Relaxed structures from a DFT study of an adlayer of CH3C on Si-terminated C54-TiSi2(111)

They can include metastable forms and reference structures, such as a clean host or a free molecule. Learned potentials proposed many of the starting structures, and made any amorphous part.

A slab (C26H39Si48Ti24), relaxed in rev-vdW-DF2 with the first 30 atoms held:
137
Lattice="11.8869 0 0 -3.2621 11.4608 0 0 0 22.5" pbc="T T F"
Si 0.07 2.651 6
Si 6.014 2.651 6
Si 2.945 6.471 6
Si 8.889 6.471 6
Si -0.123 10.292 6
Si 5.82 10.292 6
Si 3.042 1.896 6.934
Si 8.986 1.896 6.934
Si -0.026 5.716 6.934
Si 5.917 5.716 6.934
Si 2.849 9.536 6.934
Si 8.792 9.536 6.934
Ti 5.072 0.384 7.256
Ti 11.016 0.384 7.256
Ti 2.004 4.204 7.256
Ti 7.947 4.204 7.256
Ti -1.065 8.024 7.256
Ti 4.879 8.024 7.256
Ti -0.968 3.448 8.19
Ti 4.975 3.448 8.19
Ti 1.907 7.269 8.19
Ti 7.85 7.269 8.19
Ti -1.162 11.089 8.19
Ti 4.782 11.089 8.19
Si 1.062 1.936 8.512
Si 7.005 1.936 8.512
Si 3.937 5.757 8.512
Si 9.88 5.757 8.512
Si 0.868 9.577 8.512
Si 6.812 9.577 8.512
Si 9.938 1.202 9.445
Si 0.9 5.017 9.402
Si 6.873 5.045 9.431
Si 3.966 1.193 9.46
Si 3.754 8.828 9.462
Si -2.144 8.862 9.457
Si 8.837 3.407 9.666
Si 2.962 3.459 9.721
Si -0.142 7.248 9.68
Si 8.678 11.083 9.72
Si 5.77 7.278 9.785
Si 2.674 11.108 9.799
Si 5.797 2.64 10.457
Si 2.819 6.393 10.526
Si 8.743 6.543 10.518
Si 5.643 10.274 10.471
Si -0.106 2.676 10.631
Si -0.237 10.399 10.667
Ti -1.129 4.971 10.998
Ti 7.937 1.185 11.125
Ti 4.97 5.02 11.122
Ti 1.772 8.733 11.065
Ti 1.986 1.235 11.168
Ti 7.725 8.841 11.18
Ti 1.82 4.121 11.82
Ti 7.958 4.371 11.836
Ti -1.087 8.155 11.813
Ti 10.914 0.49 11.856
Ti 4.521 8.074 12.029
Ti 4.889 0.692 12.089
Si 0.882 6.572 12.133
Si 9.821 2.815 12.414
Si 6.711 6.62 12.493
Si -2.311 10.365 12.451
Si 6.137 2.985 12.703
Si 5.925 10.381 12.723
Si 9.373 6.43 12.766
Si 3.214 10.248 12.752
C 7.967 2.472 12.957
Si 3.295 5.824 12.953
C -0.704 6.198 13.039
Si 0.45 9.918 13.012
C 2.304 7.397 13.088
C 7.757 10.154 13.084
Si 0.693 2.117 13.167
C 5.043 6.293 13.24
Si 3.221 2.506 13.299
C 7.946 5.739 13.606
C -1.207 9.446 13.63
C 10.882 2.117 13.735
C 4.663 9.565 13.735
C 4.967 2.231 13.829
C 2.528 4.32 13.771
C 1.786 10.782 13.867
C 2.015 1.492 14.21
H 7.081 1.034 14.32
H 8.831 1.008 14.3
C 7.965 1.681 14.265
H -0.361 4.573 14.453
C -0.552 5.654 14.473
C 2.022 7.827 14.515
H 0.989 8.179 14.642
C 7.763 9.917 14.604
C 5.134 6.248 14.786
H 2.656 8.649 14.822
H 7.611 8.858 14.864
C 7.948 5.166 15.007
H 0.27 6.138 15.011
H 9.57 8.129 14.976
C -1.432 8.784 14.984
H -1.452 5.822 15.084
H 8.7 10.246 15.055
H 6.984 10.504 15.107
H 7.985 2.319 15.164
H 7.073 4.531 15.196
H 8.827 4.522 15.158
H 5.183 5.224 15.174
H 6.014 6.792 15.157
H 2.172 7.017 15.247
C 10.724 2.07 15.256
C 5.124 2.409 15.345
C 2.329 4.315 15.283
H 4.259 6.726 15.254
H -0.591 8.14 15.268
C 4.792 9.499 15.255
H -0.659 11.215 15.33
C 1.992 0.657 15.437
C 1.893 10.921 15.372
H 10.38 1.095 15.64
H 10.01 2.824 15.617
H 1.656 3.498 15.594
H 5.28 3.469 15.597
H 1.877 5.249 15.638
H 5.628 8.854 15.55
H 0.978 0.337 15.718
H 4.977 10.493 15.701
H 2.892 11.247 15.691
H 4.441 0.176 15.778
H 5.968 1.866 15.785
H -0.207 2.28 15.761
H 3.266 4.195 15.847
H 7.969 5.941 15.797
H 3.913 9.098 15.772
H -1.565 9.491 15.821
H 4.223 2.103 15.895
H 1.695 9.965 15.886
H 2.407 1.217 16.299

A slab (C26H39Si48Ti24), relaxed in rev-vdW-DF2 with the first 30 atoms held:
137
Lattice="11.8869 0 0 -3.2621 11.4608 0 0 0 22.5" pbc="T T F"
Si 0.07 2.651 6
Si 6.014 2.651 6
Si 2.945 6.471 6
Si 8.889 6.471 6
Si -0.123 10.292 6
Si 5.82 10.292 6
Si 3.042 1.896 6.934
Si 8.986 1.896 6.934
Si -0.026 5.716 6.934
Si 5.917 5.716 6.934
Si 2.849 9.536 6.934
Si 8.792 9.536 6.934
Ti 5.072 0.384 7.256
Ti 11.016 0.384 7.256
Ti 2.004 4.204 7.256
Ti 7.947 4.204 7.256
Ti -1.065 8.024 7.256
Ti 4.879 8.024 7.256
Ti -0.968 3.448 8.19
Ti 4.975 3.448 8.19
Ti 1.907 7.269 8.19
Ti 7.85 7.269 8.19
Ti -1.162 11.089 8.19
Ti 4.782 11.089 8.19
Si 1.062 1.936 8.512
Si 7.005 1.936 8.512
Si 3.937 5.757 8.512
Si 9.88 5.757 8.512
Si 0.868 9.577 8.512
Si 6.812 9.577 8.512
Si 3.946 1.179 9.448
Si 0.906 5.025 9.392
Si 6.862 5.015 9.433
Si -2.168 8.884 9.409
Si 3.806 8.857 9.437
Si 9.96 1.198 9.466
Si -0.171 7.24 9.628
Si 8.842 3.389 9.675
Si 2.889 3.465 9.707
Si 5.764 7.247 9.741
Si 2.691 11.113 9.8
Si 8.677 11.099 9.755
Si 5.776 2.579 10.454
Si 8.694 6.498 10.471
Si 5.683 10.305 10.487
Si 2.809 6.493 10.585
Si -0.236 10.328 10.614
Si -0.027 2.741 10.699
Ti 1.772 8.776 10.936
Ti -1.141 5.013 11.005
Ti 1.978 1.111 11.14
Ti 7.945 1.192 11.115
Ti 4.922 4.927 11.16
Ti 7.781 8.834 11.225
Ti 7.894 4.35 11.829
Ti -1.151 8.124 11.77
Ti 1.832 4.347 11.868
Ti 4.73 8.172 11.946
Ti 10.981 0.528 11.961
Ti 4.815 0.548 12.076
Si 0.787 6.685 12.306
Si 9.814 2.834 12.436
Si 6.631 6.5 12.472
Si -2.25 10.287 12.586
Si 3.465 2.749 12.714
Si 6.161 2.853 12.696
Si 9.154 6.603 12.77
Si 3.153 10.131 12.751
Si 5.982 10.431 12.755
C -0.929 6.144 12.897
Si 3.392 6.105 12.865
C 7.982 2.41 12.978
Si 0.573 9.635 13.012
C 1.563 0.601 13.127
Si 0.738 2.334 13.097
C 7.798 10.058 13.129
C 5.033 6.56 13.418
C 7.886 5.669 13.614
C -1.11 9.206 13.612
C 4.874 2.112 13.739
C 10.922 2.055 13.678
C 1.922 6.594 13.734
C 4.682 9.583 13.677
C 2.01 3.447 13.795
C 1.771 10.588 13.947
C 7.969 1.657 14.314
H 10.308 4.591 14.264
C -0.871 5.427 14.251
H 7.093 0.994 14.372
H 8.843 0.997 14.385
H 0.114 4.968 14.381
C 1.848 0.481 14.631
C 7.752 9.7 14.633
H 7.574 8.622 14.786
H -0.683 11.152 14.811
C 5.159 6.419 14.934
H 2.255 1.412 15.035
C 7.851 5.128 15.025
C -1.266 8.708 15.039
H -1.087 6.071 15.118
H 0.949 0.243 15.221
C 10.821 1.978 15.209
C 4.918 2.339 15.244
H 7.963 2.32 15.196
C 2.172 3.861 15.239
H 6.962 4.508 15.201
H 8.714 4.478 15.22
C 1.738 6.92 15.186
H -2.127 8.029 15.155
C 4.612 9.448 15.187
H 8.675 9.956 15.158
H 6.961 10.251 15.163
H 5.182 5.37 15.258
H 6.072 6.897 15.31
H 1.762 8.02 15.277
H -0.381 8.141 15.347
H 3.042 4.52 15.38
H 4.314 6.896 15.441
C 1.808 10.807 15.442
H 4.887 3.413 15.487
H 3.69 8.945 15.504
H 10.561 0.975 15.589
H 10.069 2.675 15.611
H 1.297 4.411 15.616
H 0.78 6.59 15.605
H 5.448 8.871 15.595
H 5.831 1.944 15.706
H -0.116 2.254 15.696
H 4.629 10.433 15.687
H 4.072 1.879 15.769
H 7.866 5.916 15.802
H 2.528 6.531 15.841
H -1.386 9.512 15.788
H 0.929 11.351 15.809
H 2.693 11.365 15.771
H 2.307 3.013 15.933
H 1.825 9.851 15.99

A slab (C26H39Si48Ti24), relaxed in rev-vdW-DF2 with the first 30 atoms held:
137
Lattice="11.8869 0 0 -3.2621 11.4608 0 0 0 22.5" pbc="T T F"
Si 0.07 2.651 6
Si 6.014 2.651 6
Si 2.945 6.471 6
Si 8.889 6.471 6
Si -0.123 10.292 6
Si 5.82 10.292 6
Si 3.042 1.896 6.934
Si 8.986 1.896 6.934
Si -0.026 5.716 6.934
Si 5.917 5.716 6.934
Si 2.849 9.536 6.934
Si 8.792 9.536 6.934
Ti 5.072 0.384 7.256
Ti 11.016 0.384 7.256
Ti 2.004 4.204 7.256
Ti 7.947 4.204 7.256
Ti -1.065 8.024 7.256
Ti 4.879 8.024 7.256
Ti -0.968 3.448 8.19
Ti 4.975 3.448 8.19
Ti 1.907 7.269 8.19
Ti 7.85 7.269 8.19
Ti -1.162 11.089 8.19
Ti 4.782 11.089 8.19
Si 1.062 1.936 8.512
Si 7.005 1.936 8.512
Si 3.937 5.757 8.512
Si 9.88 5.757 8.512
Si 0.868 9.577 8.512
Si 6.812 9.577 8.512
Si 3.978 1.194 9.432
Si 6.868 5.031 9.413
Si 3.824 8.854 9.448
Si 9.916 1.206 9.455
Si 0.913 5.052 9.458
Si -2.205 8.85 9.457
Si 2.897 3.41 9.682
Si 8.886 3.447 9.678
Si 5.811 7.252 9.717
Si 2.687 11.047 9.673
Si -0.205 7.276 9.799
Si 8.611 11.138 9.819
Si -0.131 2.654 10.491
Si 5.808 2.659 10.497
Si 2.837 6.521 10.513
Si 8.781 6.452 10.542
Si -0.338 10.261 10.464
Si 5.715 10.406 10.636
Ti 7.838 1.166 10.994
Ti 1.994 1.182 11.145
Ti 4.912 4.975 11.132
Ti 1.802 8.836 11.107
Ti 7.714 8.77 11.08
Ti -1.045 4.981 11.252
Ti 7.87 4.242 11.772
Ti 2.027 4.391 11.835
Ti 5.028 0.515 11.882
Ti 4.872 8.189 11.874
Ti 10.756 0.798 12.134
Ti -1.449 8.151 12.065
Si 6.842 6.59 12.187
Si 3.814 2.754 12.442
Si 3.682 10.434 12.416
Si 0.725 6.586 12.469
Si -2.713 10.388 12.746
Si 0.014 10.456 12.72
Si 6.379 2.674 12.781
Si 0.271 2.997 12.755
Si 3.385 6.502 12.772
C 8.23 2.088 12.854
C 2.042 2.457 13.022
C 1.847 10.013 12.968
Si 6.454 9.969 12.974
C 5.196 6.353 13.102
C 8.207 7.558 13.111
Si 9.204 5.979 13.162
Si 9.605 3.406 13.264
C -0.896 6.453 13.334
C 5 1.885 13.637
C 1.989 5.775 13.607
C 4.797 9.591 13.636
C -1.27 9.683 13.74
C 10.964 2.351 13.913
C 7.728 10.861 13.878
H 7.29 0.735 14.324
C 8.157 1.411 14.255
C 8.714 4.647 14.259
C 1.857 9.293 14.318
H 9.042 0.779 14.387
H 2.857 0.983 14.378
C 2.049 1.721 14.361
H 2.704 8.602 14.374
H 0.968 8.657 14.411
H 1.123 1.147 14.481
C 5.315 5.842 14.548
H 5.184 4.749 14.601
C 7.891 7.93 14.558
H 6.839 8.225 14.703
C -0.752 6.463 14.879
H 8.512 8.752 14.898
C 1.993 5.198 15.004
H 6.29 6.075 14.981
H 8.117 2.109 15.106
C 4.955 1.724 15.156
H 2.17 2.388 15.232
H 1.128 4.544 15.185
H 2.89 4.578 15.164
H 4.561 6.3 15.211
H 0.15 7.006 15.191
H 8.071 7.091 15.25
C 4.7 9.479 15.159
H 1.894 9.975 15.185
H -0.706 5.455 15.309
C -1.177 9.739 15.265
C 11.05 2.539 15.437
H -1.606 6.97 15.355
C 7.774 11.051 15.378
H 4.497 0.772 15.47
H 4.316 8.506 15.507
H 5.963 1.738 15.595
H 4.389 2.533 15.649
H 7.119 3.955 15.614
C 8.085 4.486 15.627
H 5.679 9.607 15.642
H 4.046 10.255 15.591
H -1.015 10.768 15.633
H 0.05 0.115 15.719
H -0.848 3.611 15.69
H -0.344 9.138 15.651
H 10.172 0.155 15.752
H 1.989 5.974 15.793
H -2.069 9.366 15.781
H 0.069 2.124 15.893
H 7.756 10.091 15.92
H 10.191 2.099 15.965
H 7.895 5.444 16.137
H 8.752 3.914 16.295

A slab (C26H39Si48Ti24), relaxed in rev-vdW-DF2 with the first 30 atoms held:
137
Lattice="11.8869 0 0 -3.2621 11.4608 0 0 0 22.5" pbc="T T F"
Si 0.07 2.651 6
Si 6.014 2.651 6
Si 2.945 6.471 6
Si 8.889 6.471 6
Si -0.123 10.292 6
Si 5.82 10.292 6
Si 3.042 1.896 6.934
Si 8.986 1.896 6.934
Si -0.026 5.716 6.934
Si 5.917 5.716 6.934
Si 2.849 9.536 6.934
Si 8.792 9.536 6.934
Ti 5.072 0.384 7.256
Ti 11.016 0.384 7.256
Ti 2.004 4.204 7.256
Ti 7.947 4.204 7.256
Ti -1.065 8.024 7.256
Ti 4.879 8.024 7.256
Ti -0.968 3.448 8.19
Ti 4.975 3.448 8.19
Ti 1.907 7.269 8.19
Ti 7.85 7.269 8.19
Ti -1.162 11.089 8.19
Ti 4.782 11.089 8.19
Si 1.062 1.936 8.512
Si 7.005 1.936 8.512
Si 3.937 5.757 8.512
Si 9.88 5.757 8.512
Si 0.868 9.577 8.512
Si 6.812 9.577 8.512
Si 3.959 1.17 9.448
Si 6.866 5.03 9.432
Si 0.891 5.055 9.364
Si -2.159 8.887 9.427
Si 9.954 1.196 9.467
Si 3.784 8.846 9.455
Si 2.891 3.435 9.641
Si 8.842 3.397 9.681
Si -0.165 7.263 9.658
Si 5.762 7.261 9.768
Si 2.693 11.107 9.814
Si 8.677 11.102 9.765
Si 5.777 2.593 10.457
Si 2.794 6.452 10.531
Si 8.712 6.517 10.483
Si 5.672 10.293 10.483
Si -0.213 10.336 10.636
Si -0.065 2.729 10.68
Ti -1.138 5.01 11.03
Ti 1.802 8.755 11.049
Ti 1.977 1.13 11.137
Ti 7.942 1.193 11.13
Ti 4.925 4.941 11.156
Ti 7.789 8.856 11.244
Ti 1.822 4.284 11.727
Ti 7.896 4.369 11.824
Ti -1.155 8.157 11.803
Ti 10.978 0.556 11.967
Ti 4.642 8.155 11.992
Ti 4.827 0.583 12.08
Si 0.752 6.594 12.226
Si 9.809 2.862 12.457
Si 6.604 6.518 12.495
Si 3.502 2.816 12.646
Si -2.238 10.339 12.597
Si 6.17 2.878 12.696
Si 5.975 10.426 12.74
Si 3.295 6.006 12.848
Si 9.175 6.563 12.767
Si 3.179 10.207 12.802
C 7.985 2.438 12.991
C -0.914 6.202 12.981
C 1.569 0.67 13.14
Si 0.733 2.394 13.077
Si 0.557 9.716 13.058
C 7.798 10.115 13.132
C 4.969 6.453 13.369
C 2.013 7.1 13.486
C 7.865 5.7 13.618
C 10.932 2.119 13.702
C 4.856 2.198 13.739
C 1.989 3.616 13.692
C -1.121 9.25 13.65
C 4.689 9.62 13.731
C 1.765 10.709 13.951
C 7.971 1.688 14.327
H 7.088 1.035 14.394
H 8.839 1.018 14.391
H -0.773 4.544 14.385
C -0.784 5.643 14.411
C 1.86 0.573 14.644
C 7.753 9.835 14.65
H -0.693 11.227 14.846
H 0.135 5.981 14.897
C 5.103 6.365 14.895
C 1.907 7.587 14.894
H 7.545 8.774 14.863
H 2.292 1.505 15.025
C 7.864 5.109 15.008
C 2.136 4.043 15.135
H -1.606 5.953 15.07
H -2.322 8.164 15.114
H 1.069 8.271 15.06
C -1.378 8.726 15.054
H 0.958 0.376 15.243
C 10.825 2.034 15.232
H 7.98 2.35 15.21
C 4.882 2.432 15.243
H 6.999 4.451 15.172
H 8.755 4.484 15.162
H 5.233 5.333 15.246
H 2.812 8.122 15.187
H 8.683 10.098 15.155
H 6.984 10.437 15.151
H 2.96 4.765 15.273
H 5.97 6.938 15.252
C 4.741 9.611 15.255
H 4.216 6.765 15.407
H -0.605 8.02 15.373
C 1.822 10.921 15.447
H 4.815 3.506 15.475
H 1.219 4.535 15.486
H 10.572 1.028 15.61
H 10.062 2.721 15.63
H 1.792 6.749 15.605
H 5.488 8.91 15.643
H 5.805 2.07 15.713
H -0.118 2.32 15.725
H 3.788 9.342 15.718
H 4.987 10.608 15.663
H 4.218 0.016 15.825
H 5.982 0.005 15.768
H 4.049 1.953 15.77
H 2.329 3.219 15.843
H 7.854 5.871 15.811
H -1.416 9.514 15.829
H 1.827 9.963 15.991

A slab (C28H42Si48Ti24), relaxed in rev-vdW-DF2 with the first 30 atoms held:
142
Lattice="11.8869 0 0 -3.2621 11.4608 0 0 0 22.5" pbc="T T F"
Si 0.07 2.651 6
Si 6.014 2.651 6
Si 2.945 6.471 6
Si 8.889 6.471 6
Si -0.123 10.292 6
Si 5.82 10.292 6
Si 3.042 1.896 6.934
Si 8.986 1.896 6.934
Si -0.026 5.716 6.934
Si 5.917 5.716 6.934
Si 2.849 9.536 6.934
Si 8.792 9.536 6.934
Ti 5.072 0.384 7.256
Ti 11.016 0.384 7.256
Ti 2.004 4.204 7.256
Ti 7.947 4.204 7.256
Ti -1.065 8.024 7.256
Ti 4.879 8.024 7.256
Ti -0.968 3.448 8.19
Ti 4.975 3.448 8.19
Ti 1.907 7.269 8.19
Ti 7.85 7.269 8.19
Ti -1.162 11.089 8.19
Ti 4.782 11.089 8.19
Si 1.062 1.936 8.512
Si 7.005 1.936 8.512
Si 3.937 5.757 8.512
Si 9.88 5.757 8.512
Si 0.868 9.577 8.512
Si 6.812 9.577 8.512
Si 0.892 4.984 9.415
Si 6.781 4.997 9.377
Si -2.174 8.877 9.42
Si 3.791 8.886 9.435
Si 4.032 1.207 9.462
Si 9.944 1.196 9.459
Si 8.835 3.417 9.647
Si -0.184 7.243 9.669
Si 5.753 7.242 9.655
Si 2.874 3.419 9.758
Si 2.743 11.115 9.753
Si 8.662 11.124 9.798
Si 8.617 6.376 10.405
Si 2.667 6.471 10.446
Si -0.288 10.231 10.441
Si -0.01 2.741 10.733
Si 5.923 2.741 10.658
Si 5.776 10.368 10.664
Ti -1.126 5.025 11.004
Ti 4.739 4.989 11.049
Ti 2.055 1.066 11.129
Ti 7.943 1.17 11.135
Ti 7.754 8.695 11.083
Ti 1.862 8.885 11.218
Ti -1.232 8.197 11.83
Ti 4.826 8.183 11.808
Ti 4.981 0.584 11.946
Ti 7.861 4.259 11.874
Ti 1.875 4.393 12.025
Ti 11.017 0.376 12.112
Si 6.564 6.434 12.178
Si 9.93 2.836 12.284
Si 0.605 6.636 12.392
Si 3.727 10.43 12.544
Si 9.116 6.464 12.618
Si 3.611 2.719 12.723
Si 3.164 6.688 12.674
Si -0.198 10.589 12.727
Si 6.637 2.455 12.998
C -1.045 6.05 13.013
C 4.901 6.168 12.976
C 1.763 10.25 13.046
C 1.261 0.282 13.108
C 7.592 0.789 13.136
Si 0.789 2.201 13.069
Si -2.813 9.893 13.144
Si 6.524 9.636 13.155
C 10.928 2.073 13.63
C -1.083 9.221 13.61
C 4.772 9.325 13.622
C 5.01 2.072 13.727
C 7.734 5.602 13.659
C 1.815 6.081 13.679
C 2.102 3.203 13.848
C 7.692 4.106 13.925
C 4.843 5.481 14.331
H -0.137 4.696 14.429
H 5.617 4.713 14.401
H 10.002 4.666 14.446
H 3.9 4.935 14.419
C -1.022 5.341 14.365
C 7.754 9.937 14.408
C 8.125 0.639 14.544
C 1.57 0.397 14.646
H 7.722 7.568 14.619
C 1.822 9.983 14.558
H 5.694 11.387 14.583
H 2.603 0.735 14.793
H 1.927 8.92 14.786
H 8.533 1.588 14.883
C 7.704 6.507 14.907
C -0.982 8.671 15.02
H 2.653 10.508 15.044
C 10.736 2.124 15.146
H -0.136 7.981 15.109
C 4.609 8.84 15.054
H 0.919 10.34 15.074
H 0.922 1.088 15.198
C 4.945 1.797 15.222
H -1.032 6.021 15.231
H 4.921 6.168 15.188
C 1.795 6.31 15.184
H 3.765 8.147 15.171
H -1.799 10.901 15.16
H 7.385 0.312 15.291
H -1.889 8.097 15.268
H 9.867 2.727 15.429
C 2.198 3.389 15.351
C 7.624 3.793 15.407
H 1.667 7.375 15.42
H 5.508 8.294 15.379
H 4.061 1.222 15.53
H 6.81 6.34 15.52
H 8.579 6.315 15.55
H 10.611 1.135 15.608
H 5.809 1.222 15.58
H 7.494 2.737 15.647
H -0.301 2.609 15.654
H 3.061 3.987 15.669
H 0.984 5.793 15.705
H 2.73 6.01 15.674
H 4.926 2.732 15.81
H 1.307 3.888 15.757
H -0.86 9.429 15.815
H 4.458 9.655 15.784
H 2.288 2.437 15.894
H 8.535 4.146 15.92
H 6.788 4.32 15.895
C 7.671 10.07 15.903
H 6.697 10.458 16.242
H 8.452 10.708 16.343
H 7.783 9.074 16.377

A slab (C28H42Si48Ti24), relaxed in rev-vdW-DF2 with the first 30 atoms held:
142
Lattice="11.8869 0 0 -3.2621 11.4608 0 0 0 22.5" pbc="T T F"
Si 0.07 2.651 6
Si 6.014 2.651 6
Si 2.945 6.471 6
Si 8.889 6.471 6
Si -0.123 10.292 6
Si 5.82 10.292 6
Si 3.042 1.896 6.934
Si 8.986 1.896 6.934
Si -0.026 5.716 6.934
Si 5.917 5.716 6.934
Si 2.849 9.536 6.934
Si 8.792 9.536 6.934
Ti 5.072 0.384 7.256
Ti 11.016 0.384 7.256
Ti 2.004 4.204 7.256
Ti 7.947 4.204 7.256
Ti -1.065 8.024 7.256
Ti 4.879 8.024 7.256
Ti -0.968 3.448 8.19
Ti 4.975 3.448 8.19
Ti 1.907 7.269 8.19
Ti 7.85 7.269 8.19
Ti -1.162 11.089 8.19
Ti 4.782 11.089 8.19
Si 1.062 1.936 8.512
Si 7.005 1.936 8.512
Si 3.937 5.757 8.512
Si 9.88 5.757 8.512
Si 0.868 9.577 8.512
Si 6.812 9.577 8.512
Si 0.892 4.984 9.415
Si 6.781 4.997 9.377
Si -2.174 8.877 9.42
Si 3.791 8.886 9.435
Si 4.031 1.207 9.462
Si 9.944 1.195 9.459
Si 8.835 3.416 9.647
Si -0.184 7.243 9.669
Si 5.753 7.241 9.654
Si 2.874 3.418 9.757
Si 2.743 11.114 9.752
Si 8.662 11.124 9.798
Si 8.616 6.374 10.405
Si 2.667 6.471 10.446
Si -0.288 10.232 10.442
Si -0.01 2.741 10.733
Si 5.923 2.74 10.658
Si 5.775 10.367 10.664
Ti -1.125 5.024 11.004
Ti 4.739 4.988 11.049
Ti 2.054 1.065 11.129
Ti 7.943 1.169 11.135
Ti 7.754 8.694 11.083
Ti 1.861 8.883 11.215
Ti -1.232 8.197 11.831
Ti 4.825 8.181 11.807
Ti 4.98 0.581 11.946
Ti 7.861 4.257 11.874
Ti 1.877 4.391 12.026
Ti 11.014 0.376 12.113
Si 6.564 6.433 12.179
Si 9.93 2.837 12.285
Si 0.605 6.633 12.391
Si 3.728 10.428 12.544
Si 9.117 6.463 12.618
Si 3.613 2.717 12.722
Si 3.163 6.687 12.675
Si -0.2 10.589 12.729
Si 6.638 2.452 12.999
C -1.045 6.05 13.015
C 4.9 6.166 12.975
C 1.763 10.246 13.044
C 1.259 0.282 13.109
C 7.595 0.788 13.138
Si 0.788 2.201 13.07
Si -2.815 9.893 13.143
Si 6.523 9.633 13.155
C 10.927 2.073 13.631
C -1.086 9.221 13.612
C 4.771 9.323 13.623
C 5.01 2.067 13.726
C 7.734 5.602 13.658
C 1.814 6.077 13.678
C 2.103 3.201 13.848
C 7.692 4.105 13.926
C 4.844 5.477 14.33
H -0.138 4.693 14.428
H 5.614 4.705 14.396
H 3.898 4.935 14.421
C -1.021 5.34 14.367
C 7.752 9.938 14.407
C 8.123 0.631 14.547
H 10 4.668 14.451
C 1.566 0.398 14.647
H 7.722 7.568 14.62
C 1.822 9.965 14.553
H 5.701 11.389 14.583
H 2.6 0.73 14.795
H 1.95 8.902 14.769
H 8.517 1.581 14.9
C 7.705 6.506 14.907
C -0.992 8.671 15.021
H 2.64 10.503 15.049
C 10.73 2.124 15.146
H -0.144 7.986 15.117
C 4.61 8.835 15.054
H 0.91 10.296 15.069
H 0.922 1.093 15.198
C 4.947 1.783 15.22
H -1.026 6.021 15.232
H 4.928 6.162 15.188
C 1.791 6.303 15.183
H 3.772 8.133 15.17
H -1.809 10.903 15.162
H 7.382 0.286 15.286
H -1.898 8.094 15.264
H 9.858 2.724 15.425
C 2.203 3.384 15.352
C 7.621 3.794 15.408
H 1.628 7.363 15.421
H 5.514 8.296 15.38
H 4.078 1.183 15.522
H 6.812 6.338 15.521
H 8.581 6.315 15.549
H 10.606 1.135 15.608
H 5.825 1.231 15.578
H 7.494 2.738 15.649
H -0.311 2.611 15.657
H 3.051 4.002 15.67
H 0.999 5.759 15.706
H 2.737 6.034 15.67
H 4.902 2.715 15.811
H 1.301 3.857 15.763
H -0.879 9.43 15.818
H 4.451 9.647 15.785
H 2.318 2.431 15.889
H 8.53 4.151 15.922
H 6.781 4.318 15.893
C 7.668 10.07 15.902
H 6.69 10.448 16.241
H 8.442 10.716 16.342
H 7.79 9.076 16.376
